Relaxed structures from a DFT study of Ni(PF3)4 adsorbed on Al/Ni-terminated NiAl(110) precovered with 12.2 Al per nm²

They can include metastable forms and reference structures, such as a clean host or a free molecule. Learned potentials proposed many of the starting structures, and made any amorphous part.

A slab (Al76F12Ni57P4), relaxed in rev-vdW-DF2 with the first 56 atoms held:
149
Lattice="14.112 0 0 -4.704 11.6418 0 0 0 30" pbc="T T F"
Ni 0 0 6
Ni 7.056 0 6
Al 4.704 0.832 6
Al 11.76 0.832 6
Ni 2.352 1.663 6
Ni 9.408 1.663 6
Al 0 2.495 6
Al 7.056 2.495 6
Ni 4.704 3.326 6
Ni 11.76 3.326 6
Al 2.352 4.158 6
Al 9.408 4.158 6
Ni 0 4.989 6
Ni 7.056 4.989 6
Al -2.352 5.821 6
Al 4.704 5.821 6
Ni 2.352 6.652 6
Ni 9.408 6.652 6
Al 0 7.484 6
Al 7.056 7.484 6
Ni -2.352 8.316 6
Ni 4.704 8.316 6
Al 2.352 9.147 6
Al 9.408 9.147 6
Ni 0 9.979 6
Ni 7.056 9.979 6
Al -2.352 10.81 6
Al 4.704 10.81 6
Ni 3.528 0 8.037
Ni 10.584 0 8.037
Al 1.176 0.832 8.037
Al 8.232 0.832 8.037
Ni 5.88 1.663 8.037
Ni 12.936 1.663 8.037
Al 3.528 2.495 8.037
Al 10.584 2.495 8.037
Ni 1.176 3.326 8.037
Ni 8.232 3.326 8.037
Al -1.176 4.158 8.037
Al 5.88 4.158 8.037
Ni 3.528 4.989 8.037
Ni 10.584 4.989 8.037
Al 1.176 5.821 8.037
Al 8.232 5.821 8.037
Ni -1.176 6.652 8.037
Ni 5.88 6.652 8.037
Al 3.528 7.484 8.037
Al 10.584 7.484 8.037
Ni 1.176 8.316 8.037
Ni 8.232 8.316 8.037
Al -1.176 9.147 8.037
Al 5.88 9.147 8.037
Ni -3.528 9.979 8.037
Ni 3.528 9.979 8.037
Al 1.176 10.81 8.037
Al 8.232 10.81 8.037
Ni -0.004 0.006 10.045
Ni 9.416 1.694 10
Ni 11.77 3.323 10.021
Ni -0.009 4.994 10.021
Ni 2.344 6.622 10
Ni -2.347 8.311 10.043
Ni 4.7 8.34 10.029
Al 9.398 9.135 10.039
Al -2.342 10.824 10.04
Ni 2.356 11.616 10.028
Al 11.759 0.825 10.12
Al 4.72 0.853 10.082
Ni 2.369 1.678 10.057
Al 0.01 2.492 10.116
Al 7.042 2.492 10.085
Ni 4.705 3.348 10.097
Al 2.351 4.144 10.109
Al 9.41 4.172 10.106
Ni 7.054 4.966 10.095
Al 4.716 5.822 10.087
Al 11.751 5.825 10.114
Ni 9.392 6.639 10.056
Al 0.002 7.491 10.121
Al 7.039 7.462 10.08
Al 2.322 9.128 10.082
Ni 0.006 9.994 10.05
Ni 7.05 9.964 10.051
Al 4.734 10.829 10.082
Al 8.275 0.824 11.978
Al 10.586 2.49 12.017
Al -1.175 4.158 12.017
Al 1.175 5.826 12.019
Al 3.485 7.491 11.979
Ni -3.529 9.979 12.003
Ni 3.528 9.979 12.034
Ni 3.53 0.002 12.065
Al 1.186 0.842 12.061
Ni 8.184 3.31 12.133
Ni 3.576 5.005 12.142
Al 10.575 7.476 12.058
Ni 8.23 8.312 12.061
Al 5.84 9.115 12.12
Al -1.174 9.153 12.053
Al 1.216 10.842 12.12
Al 8.23 10.804 12.053
Ni 5.865 1.681 12.195
Al 3.555 2.524 12.162
Al 5.88 4.157 12.234
Al 8.205 5.79 12.156
Ni 5.894 6.633 12.194
Ni 12.956 1.637 12.258
Ni 1.222 3.305 12.291
Ni 10.541 5.012 12.282
Ni -1.195 6.678 12.259
Ni 1.147 8.39 12.339
Ni 5.91 11.568 12.333
Al 9.435 9.184 14.085
Al -2.382 10.771 14.085
Al 4.73 0.819 14.243
Al 7.351 1.937 14.191
Al 9.523 3.649 14.231
Al 2.232 4.674 14.243
Al 4.412 6.381 14.195
Al 7.033 7.498 14.237
Al 2.883 8.8 14.222
Al 4.177 11.161 14.222
Al 11.302 1.433 14.347
Al -0.338 3.081 14.33
Al -2.017 5.233 14.33
Al 0.454 6.884 14.348
Al 13.853 0.351 14.454
Al 9.601 6.419 14.548
Al -2.096 7.963 14.456
Al 0.18 9.672 14.499
Al 6.875 10.287 14.502
Al 2.16 1.895 14.56
F 6.065 4.28 16.268
F 10.512 3.731 17.835
P 6.003 4.096 17.84
F 8.988 1.89 17.87
F 5.424 2.628 17.865
F 9.579 6.881 17.958
F 7.286 7.544 17.98
F 4.653 4.875 18.091
P 9.252 3.238 18.647
P 8.246 6.546 18.74
Ni 7.665 4.555 19.03
F 10.022 2.626 19.884
F 8.52 7.441 20.014
P 7.095 4.324 21.035
F 6.556 2.926 21.528
F 5.939 5.227 21.615
F 8.162 4.567 22.17

A slab (Al76F12Ni57P4), relaxed in rev-vdW-DF2 with the first 56 atoms held:
149
Lattice="14.112 0 0 -4.704 11.6418 0 0 0 30" pbc="T T F"
Ni 0 0 6
Ni 7.056 0 6
Al 4.704 0.832 6
Al 11.76 0.832 6
Ni 2.352 1.663 6
Ni 9.408 1.663 6
Al 0 2.495 6
Al 7.056 2.495 6
Ni 4.704 3.326 6
Ni 11.76 3.326 6
Al 2.352 4.158 6
Al 9.408 4.158 6
Ni 0 4.989 6
Ni 7.056 4.989 6
Al -2.352 5.821 6
Al 4.704 5.821 6
Ni 2.352 6.652 6
Ni 9.408 6.652 6
Al 0 7.484 6
Al 7.056 7.484 6
Ni -2.352 8.316 6
Ni 4.704 8.316 6
Al 2.352 9.147 6
Al 9.408 9.147 6
Ni 0 9.979 6
Ni 7.056 9.979 6
Al -2.352 10.81 6
Al 4.704 10.81 6
Ni 3.528 0 8.037
Ni 10.584 0 8.037
Al 1.176 0.832 8.037
Al 8.232 0.832 8.037
Ni 5.88 1.663 8.037
Ni 12.936 1.663 8.037
Al 3.528 2.495 8.037
Al 10.584 2.495 8.037
Ni 1.176 3.326 8.037
Ni 8.232 3.326 8.037
Al -1.176 4.158 8.037
Al 5.88 4.158 8.037
Ni 3.528 4.989 8.037
Ni 10.584 4.989 8.037
Al 1.176 5.821 8.037
Al 8.232 5.821 8.037
Ni -1.176 6.652 8.037
Ni 5.88 6.652 8.037
Al 3.528 7.484 8.037
Al 10.584 7.484 8.037
Ni 1.176 8.316 8.037
Ni 8.232 8.316 8.037
Al -1.176 9.147 8.037
Al 5.88 9.147 8.037
Ni -3.528 9.979 8.037
Ni 3.528 9.979 8.037
Al 1.176 10.81 8.037
Al 8.232 10.81 8.037
Ni 14.108 0.005 10.044
Ni 9.417 1.693 10.001
Ni 11.769 3.323 10.021
Ni -0.009 4.992 10.02
Ni 2.342 6.622 10
Ni -2.349 8.31 10.043
Ni 4.701 8.339 10.029
Al 9.398 9.134 10.039
Al -2.342 10.823 10.04
Ni 2.356 11.617 10.029
Al 11.759 0.825 10.121
Al 4.721 0.853 10.082
Ni 2.369 1.677 10.057
Al 0.01 2.491 10.115
Al 7.044 2.493 10.088
Ni 4.705 3.348 10.097
Al 2.35 4.143 10.108
Al 9.409 4.171 10.108
Ni 7.054 4.967 10.096
Al 4.715 5.822 10.084
Al 11.751 5.824 10.116
Ni 9.393 6.638 10.056
Al 0 7.49 10.121
Al 7.041 7.463 10.078
Al 2.322 9.128 10.081
Ni 0.006 9.993 10.052
Ni 7.051 9.964 10.051
Al 4.734 10.829 10.081
Al 8.276 0.824 11.98
Al 10.587 2.489 12.019
Al -1.175 4.157 12.017
Al 1.173 5.825 12.019
Al 3.485 7.489 11.978
Ni -3.529 9.978 12.002
Ni 3.528 9.979 12.031
Ni 3.531 0.002 12.065
Al 1.186 0.84 12.061
Ni 8.185 3.309 12.142
Ni 3.575 5.004 12.139
Al 10.575 7.475 12.059
Ni 8.229 8.312 12.063
Al 5.84 9.114 12.121
Al -1.175 9.153 12.052
Al 1.217 10.842 12.121
Al 8.23 10.804 12.053
Ni 5.866 1.682 12.196
Al 3.555 2.524 12.161
Al 5.88 4.158 12.234
Al 8.205 5.79 12.157
Ni 5.896 6.635 12.182
Ni 12.957 1.637 12.259
Ni 1.221 3.304 12.289
Ni 10.54 5.011 12.287
Ni -1.195 6.678 12.263
Ni 1.145 8.389 12.33
Ni 5.909 11.567 12.335
Al 9.436 9.183 14.086
Al -2.381 10.77 14.084
Al 4.729 0.818 14.243
Al 7.349 1.935 14.196
Al 9.53 3.64 14.241
Al 2.234 4.676 14.24
Al 4.42 6.375 14.187
Al 7.028 7.489 14.238
Al 2.878 8.799 14.214
Al 4.176 11.157 14.222
Al 11.306 1.427 14.346
Al -0.335 3.08 14.33
Al -2.015 5.231 14.332
Al 0.459 6.885 14.349
Al 13.854 0.349 14.455
Al 9.6 6.418 14.547
Al -2.094 7.962 14.455
Al 0.181 9.671 14.501
Al 6.875 10.28 14.502
Al 2.16 1.894 14.559
F 6.022 4.217 16.291
F 4.136 3.624 17.632
F 4.712 8.641 17.624
P 5.58 4.236 17.812
F 3.016 6.967 17.819
F 7.948 8.111 17.919
F 8.859 5.906 17.987
F 6.326 2.919 18.261
P 4.357 7.4 18.529
P 7.743 6.761 18.712
Ni 5.824 5.965 18.97
F 3.714 8.191 19.737
F 8.574 7.143 20.001
P 5.607 5.415 20.982
F 4.26 4.742 21.457
F 6.61 4.37 21.608
F 5.71 6.524 22.098
